Relaxed surfaces of InClF2 (C2221)

Miller indices refer to the conventional cell with roughly a = 10.5 Å, b = 5.2 Å, c = 5.0 Å. A slab's termination, or an adsorbate's site, needn't be the most stable one. Unless it was free, the lattice is the bulk crystal's, which may come from another functional.

A (100) slab (6 Cl, 12 F and 6 In atoms), relaxed in r2SCAN:
24
Lattice="5.0729 0 0 0 5.2137 0 0 0 29.9407" pbc="T T F"
Cl 2.409 0.019 6.657
In 2.434 0.001 8.943
F 3.765 1.628 9.207
F 1.113 3.578 9.209
F 1.194 0.989 10.274
F 3.679 4.222 10.265
In 4.972 2.606 10.582
Cl 3.695 1.377 12.364
Cl 1.174 3.837 12.364
In 2.434 2.607 14.152
F 1.101 1.02 14.404
F 3.767 4.193 14.404
F 3.637 1.586 15.537
F 1.231 3.627 15.537
In 4.97 0 15.788
Cl 1.159 1.23 17.577
Cl 3.71 3.983 17.577
In 2.436 0.001 19.359
F 3.73 1.618 19.667
F 1.143 3.598 19.676
F 1.229 0.979 20.733
F 3.649 4.242 20.732
In 4.97 2.606 20.998
Cl 4.946 2.588 23.284

A (100) slab (8 Cl, 16 F and 8 In atoms), relaxed in r2SCAN with the first 14 atoms held:
32
Lattice="5.0729 0 0 0 5.2137 0 0 0 35.141" pbc="T T F"
In 2.536 2.607 14.152
F 1.209 1.015 14.404
F 3.864 4.198 14.404
F 3.746 1.591 15.537
F 1.327 3.622 15.537
In 0 0 15.789
Cl 1.268 1.232 17.57
Cl 3.805 3.982 17.57
In 2.536 0 19.352
F 3.864 1.591 19.604
F 1.209 3.622 19.604
F 1.327 1.015 20.737
F 3.746 4.198 20.737
In 0 2.607 20.989
Cl 2.513 0.024 6.654
In 2.533 0.002 8.941
F 3.864 1.629 9.208
F 1.215 3.578 9.205
F 1.292 0.988 10.272
F 3.78 4.222 10.261
In 0.001 2.607 10.58
Cl 3.797 1.378 12.363
Cl 1.275 3.838 12.363
Cl 3.811 1.376 22.778
Cl 1.26 3.836 22.778
In 2.538 2.606 24.561
F 1.244 0.991 24.88
F 3.828 4.226 24.869
F 3.751 1.636 25.936
F 1.328 3.585 25.933
In 5.069 5.212 26.2
Cl 5.049 5.19 28.487
